Relaxed structures from a DFT study of SiCl3 adsorbed on Rh(211)

They can include metastable forms and reference structures, such as a clean host or a free molecule. Learned potentials proposed many of the starting structures, and made any amorphous part.

A slab (Cl3Rh72Si), relaxed in rev-vdW-DF2 with the first 36 atoms held:
76
Lattice="10.4379 0 0 -2.0876 10.227 0 0 0 25" pbc="T T F"
Rh 9.394 0.852 6
Rh 7.307 2.557 6
Rh 5.219 4.261 6
Rh 3.131 5.966 6
Rh 1.044 7.67 6
Rh -1.044 9.375 6
Rh 3.479 0 6.778
Rh 1.392 1.704 6.778
Rh -0.696 3.409 6.778
Rh 7.654 5.114 6.778
Rh 5.567 6.818 6.778
Rh 3.479 8.523 6.778
Rh 5.915 0.852 7.556
Rh 3.827 2.557 7.556
Rh 1.74 4.261 7.556
Rh -0.348 5.966 7.556
Rh 8.002 7.67 7.556
Rh 5.915 9.375 7.556
Rh 0 0 8.334
Rh 8.35 1.704 8.334
Rh 6.263 3.409 8.334
Rh 4.175 5.114 8.334
Rh 2.088 6.818 8.334
Rh 0 8.523 8.334
Rh 2.436 0.852 9.112
Rh 0.348 2.557 9.112
Rh 8.698 4.261 9.112
Rh 6.611 5.966 9.112
Rh 4.523 7.67 9.112
Rh 2.436 9.375 9.112
Rh 6.959 0 9.89
Rh 4.871 1.704 9.89
Rh 2.783 3.409 9.89
Rh 0.696 5.114 9.89
Rh -1.392 6.818 9.89
Rh 6.959 8.523 9.89
Rh 9.382 0.837 10.654
Rh 7.292 2.539 10.661
Rh 5.206 4.247 10.654
Rh 3.119 5.955 10.656
Rh 1.036 7.66 10.657
Rh -1.052 9.361 10.656
Rh 1.379 1.679 11.395
Rh 9.726 3.39 11.39
Rh 7.639 5.094 11.39
Rh 5.544 6.8 11.395
Rh 3.46 8.506 11.402
Rh 1.379 10.205 11.402
Rh 5.911 0.847 12.238
Rh 3.835 2.542 12.186
Rh 1.744 4.257 12.179
Rh -0.347 5.967 12.177
Rh 7.997 7.674 12.179
Rh 5.899 9.379 12.186
Rh 10.434 0.005 13.033
Rh 8.353 1.717 13.024
Rh 6.274 3.413 13.024
Rh 4.181 5.111 13.033
Rh 2.087 6.817 13.042
Rh -0.001 8.522 13.042
Rh 2.4 0.847 13.686
Rh 0.333 2.552 13.688
Rh 8.695 4.257 13.693
Rh 6.609 5.95 13.688
Rh 4.525 7.634 13.686
Rh 2.407 9.341 13.764
Rh 2.722 3.39 14.407
Rh 0.657 5.074 14.416
Rh 9.015 6.772 14.415
Rh 6.952 8.459 14.407
Rh 4.812 1.746 14.488
Rh 4.925 10.178 14.488
Si 2.956 9.994 15.954
Cl 4.501 1.719 16.908
Cl 4.988 9.887 16.906
Cl 1.921 8.692 17.199

A slab (Cl3Rh72Si), relaxed in rev-vdW-DF2 with the first 36 atoms held:
76
Lattice="10.4379 0 0 -2.0876 10.227 0 0 0 25" pbc="T T F"
Rh 9.394 0.852 6
Rh 7.307 2.557 6
Rh 5.219 4.261 6
Rh 3.131 5.966 6
Rh 1.044 7.67 6
Rh -1.044 9.375 6
Rh 3.479 0 6.778
Rh 1.392 1.704 6.778
Rh -0.696 3.409 6.778
Rh 7.654 5.114 6.778
Rh 5.567 6.818 6.778
Rh 3.479 8.523 6.778
Rh 5.915 0.852 7.556
Rh 3.827 2.557 7.556
Rh 1.74 4.261 7.556
Rh -0.348 5.966 7.556
Rh 8.002 7.67 7.556
Rh 5.915 9.375 7.556
Rh 0 0 8.334
Rh 8.35 1.704 8.334
Rh 6.263 3.409 8.334
Rh 4.175 5.114 8.334
Rh 2.088 6.818 8.334
Rh 0 8.523 8.334
Rh 2.436 0.852 9.112
Rh 0.348 2.557 9.112
Rh 8.698 4.261 9.112
Rh 6.611 5.966 9.112
Rh 4.523 7.67 9.112
Rh 2.436 9.375 9.112
Rh 6.959 0 9.89
Rh 4.871 1.704 9.89
Rh 2.783 3.409 9.89
Rh 0.696 5.114 9.89
Rh -1.392 6.818 9.89
Rh 6.959 8.523 9.89
Rh 9.383 0.837 10.647
Rh 7.294 2.542 10.648
Rh 5.209 4.25 10.643
Rh -1.053 9.362 10.643
Rh 3.117 5.954 10.651
Rh 1.035 7.654 10.65
Rh 1.367 1.684 11.401
Rh 9.723 3.385 11.431
Rh 7.64 5.085 11.402
Rh 5.545 6.797 11.392
Rh 3.458 8.496 11.398
Rh 1.376 10.202 11.392
Rh 5.919 0.835 12.2
Rh 3.833 2.553 12.171
Rh 1.727 4.25 12.182
Rh -0.357 5.951 12.182
Rh 7.998 7.675 12.171
Rh 5.898 9.375 12.2
Rh 8.366 1.723 13.05
Rh 6.245 3.419 12.999
Rh 4.171 5.108 13.027
Rh 2.088 6.819 13.037
Rh -0.005 8.517 13.027
Rh -2.074 10.211 12.999
Rh 2.447 0.835 13.681
Rh 6.592 5.973 13.681
Rh 4.514 7.639 13.691
Rh 2.407 9.36 13.69
Rh 0.384 2.541 13.777
Rh 8.676 4.293 13.777
Rh 4.822 1.677 14.414
Rh 2.789 3.384 14.411
Rh 0.697 5.115 14.42
Rh 9.02 6.819 14.411
Rh 6.941 8.47 14.413
Rh 4.848 10.197 14.476
Si 8.341 1.684 15.358
Cl -0.096 1.577 16.145
Cl 7.836 3.627 16.14
Cl 7.319 0.441 16.926

A slab (Cl3Rh72Si), relaxed in rev-vdW-DF2 with the first 36 atoms held:
76
Lattice="10.4379 0 0 -2.0876 10.227 0 0 0 25" pbc="T T F"
Rh 9.394 0.852 6
Rh 7.307 2.557 6
Rh 5.219 4.261 6
Rh 3.131 5.966 6
Rh 1.044 7.67 6
Rh -1.044 9.375 6
Rh 3.479 0 6.778
Rh 1.392 1.704 6.778
Rh -0.696 3.409 6.778
Rh 7.654 5.114 6.778
Rh 5.567 6.818 6.778
Rh 3.479 8.523 6.778
Rh 5.915 0.852 7.556
Rh 3.827 2.557 7.556
Rh 1.74 4.261 7.556
Rh -0.348 5.966 7.556
Rh 8.002 7.67 7.556
Rh 5.915 9.375 7.556
Rh 0 0 8.334
Rh 8.35 1.704 8.334
Rh 6.263 3.409 8.334
Rh 4.175 5.114 8.334
Rh 2.088 6.818 8.334
Rh 0 8.523 8.334
Rh 2.436 0.852 9.112
Rh 0.348 2.557 9.112
Rh 8.698 4.261 9.112
Rh 6.611 5.966 9.112
Rh 4.523 7.67 9.112
Rh 2.436 9.375 9.112
Rh 6.959 0 9.89
Rh 4.871 1.704 9.89
Rh 2.783 3.409 9.89
Rh 0.696 5.114 9.89
Rh -1.392 6.818 9.89
Rh 6.959 8.523 9.89
Rh 7.293 2.541 10.646
Rh 3.123 5.947 10.63
Rh 1.028 7.651 10.649
Rh -1.061 9.363 10.631
Rh 9.376 0.841 10.653
Rh 5.211 4.241 10.653
Rh 1.371 1.684 11.4
Rh 9.725 3.392 11.407
Rh 7.641 5.094 11.407
Rh 5.551 6.794 11.4
Rh 3.459 8.501 11.405
Rh 1.375 10.203 11.405
Rh 5.916 0.854 12.175
Rh 3.816 2.568 12.198
Rh 1.738 4.271 12.193
Rh -0.354 5.959 12.249
Rh 8.012 7.67 12.193
Rh 5.929 9.366 12.198
Rh 8.35 1.709 13.037
Rh 6.267 3.409 13.037
Rh 4.174 5.108 13.017
Rh 2.143 6.815 13.034
Rh -0.015 8.576 13.034
Rh 8.345 10.225 13.016
Rh 2.434 0.869 13.699
Rh 0.322 2.516 13.686
Rh 8.686 4.246 13.707
Rh 6.576 5.932 13.686
Rh 4.54 7.673 13.698
Rh 2.442 9.383 13.744
Rh 4.856 1.672 14.415
Rh 4.842 10.206 14.415
Rh 2.776 3.353 14.457
Rh 0.681 5.09 14.507
Rh 9.026 6.798 14.507
Rh 6.906 8.504 14.458
Si 0.869 7.456 14.921
Cl 1.784 4.168 16.401
Cl 7.898 7.69 16.401
Cl 1.446 8.159 16.784

A slab (Cl3Rh72Si), relaxed in rev-vdW-DF2 with the first 36 atoms held:
76
Lattice="10.4379 0 0 -2.0876 10.227 0 0 0 25" pbc="T T F"
Rh 9.394 0.852 6
Rh 7.307 2.557 6
Rh 5.219 4.261 6
Rh 3.131 5.966 6
Rh 1.044 7.67 6
Rh -1.044 9.375 6
Rh 3.479 0 6.778
Rh 1.392 1.704 6.778
Rh -0.696 3.409 6.778
Rh 7.654 5.114 6.778
Rh 5.567 6.818 6.778
Rh 3.479 8.523 6.778
Rh 5.915 0.852 7.556
Rh 3.827 2.557 7.556
Rh 1.74 4.261 7.556
Rh -0.348 5.966 7.556
Rh 8.002 7.67 7.556
Rh 5.915 9.375 7.556
Rh 0 0 8.334
Rh 8.35 1.704 8.334
Rh 6.263 3.409 8.334
Rh 4.175 5.114 8.334
Rh 2.088 6.818 8.334
Rh 0 8.523 8.334
Rh 2.436 0.852 9.112
Rh 0.348 2.557 9.112
Rh 8.698 4.261 9.112
Rh 6.611 5.966 9.112
Rh 4.523 7.67 9.112
Rh 2.436 9.375 9.112
Rh 6.959 0 9.89
Rh 4.871 1.704 9.89
Rh 2.783 3.409 9.89
Rh 0.696 5.114 9.89
Rh -1.392 6.818 9.89
Rh 6.959 8.523 9.89
Rh 9.374 0.842 10.635
Rh 7.292 2.543 10.65
Rh 5.211 4.244 10.648
Rh 3.123 5.95 10.647
Rh 1.032 7.651 10.637
Rh -1.053 9.364 10.643
Rh 1.375 1.682 11.408
Rh 9.723 3.392 11.395
Rh 7.63 5.096 11.418
Rh 5.557 6.785 11.419
Rh 3.465 8.5 11.392
Rh 1.37 10.21 11.405
Rh 5.911 0.855 12.178
Rh 3.816 2.57 12.193
Rh 1.737 4.263 12.187
Rh -0.341 5.972 12.227
Rh 8.01 7.667 12.178
Rh 5.931 9.37 12.199
Rh 10.413 0.048 13.032
Rh 8.345 1.704 13.027
Rh 6.263 3.403 13.031
Rh 4.174 5.111 13.015
Rh 2.09 6.819 13.012
Rh 0.057 8.513 13.036
Rh 2.44 0.853 13.745
Rh 0.327 2.561 13.701
Rh 8.704 4.222 13.68
Rh 6.582 5.935 13.735
Rh 4.484 7.671 13.68
Rh 2.461 9.375 13.703
Rh 4.857 1.665 14.415
Rh 4.837 10.204 14.42
Rh 2.79 3.373 14.457
Rh 0.667 5.104 14.463
Rh 9.031 6.795 14.488
Rh 6.926 8.51 14.486
Si -1.193 9.197 14.908
Cl 7.116 6.605 16.054
Cl 1.902 4.442 16.349
Cl -0.738 9.779 16.847

A slab (Cl3Rh72Si), relaxed in rev-vdW-DF2 with the first 36 atoms held:
76
Lattice="10.4379 0 0 -2.0876 10.227 0 0 0 25" pbc="T T F"
Rh 9.394 0.852 6
Rh 7.307 2.557 6
Rh 5.219 4.261 6
Rh 3.131 5.966 6
Rh 1.044 7.67 6
Rh -1.044 9.375 6
Rh 3.479 0 6.778
Rh 1.392 1.704 6.778
Rh -0.696 3.409 6.778
Rh 7.654 5.114 6.778
Rh 5.567 6.818 6.778
Rh 3.479 8.523 6.778
Rh 5.915 0.852 7.556
Rh 3.827 2.557 7.556
Rh 1.74 4.261 7.556
Rh -0.348 5.966 7.556
Rh 8.002 7.67 7.556
Rh 5.915 9.375 7.556
Rh 0 0 8.334
Rh 8.35 1.704 8.334
Rh 6.263 3.409 8.334
Rh 4.175 5.114 8.334
Rh 2.088 6.818 8.334
Rh 0 8.523 8.334
Rh 2.436 0.852 9.112
Rh 0.348 2.557 9.112
Rh 8.698 4.261 9.112
Rh 6.611 5.966 9.112
Rh 4.523 7.67 9.112
Rh 2.436 9.375 9.112
Rh 6.959 0 9.89
Rh 4.871 1.704 9.89
Rh 2.783 3.409 9.89
Rh 0.696 5.114 9.89
Rh -1.392 6.818 9.89
Rh 6.959 8.523 9.89
Rh 3.124 5.949 10.647
Rh 1.031 7.655 10.643
Rh -1.059 9.364 10.647
Rh 9.378 0.843 10.653
Rh 7.302 2.551 10.654
Rh 5.213 4.243 10.653
Rh 1.375 1.682 11.401
Rh 9.723 3.389 11.401
Rh 7.638 5.09 11.401
Rh 5.549 6.797 11.401
Rh 3.457 8.498 11.406
Rh 1.373 10.2 11.406
Rh 5.898 0.832 12.186
Rh 3.831 2.55 12.176
Rh 1.737 4.265 12.185
Rh -0.351 5.961 12.189
Rh 8.007 7.668 12.185
Rh 5.908 9.377 12.176
Rh 10.431 0.011 13.029
Rh 8.344 1.705 13.047
Rh 6.265 3.403 13.047
Rh 4.187 5.109 13.03
Rh 2.098 6.799 12.981
Rh -0.021 8.528 12.98
Rh 2.422 0.848 13.698
Rh 0.339 2.556 13.697
Rh 8.715 4.282 13.706
Rh 6.612 5.956 13.698
Rh 4.522 7.657 13.698
Rh 2.395 9.325 13.821
Rh 4.837 1.669 14.422
Rh 2.763 3.355 14.409
Rh 6.911 8.492 14.409
Rh 4.844 10.187 14.422
Rh 0.71 5.099 14.472
Rh 9.029 6.829 14.471
Si 1.612 8.373 15.718
Cl 1.936 6.236 16.258
Cl -0.545 8.262 16.257
Cl 2.312 9.231 17.492
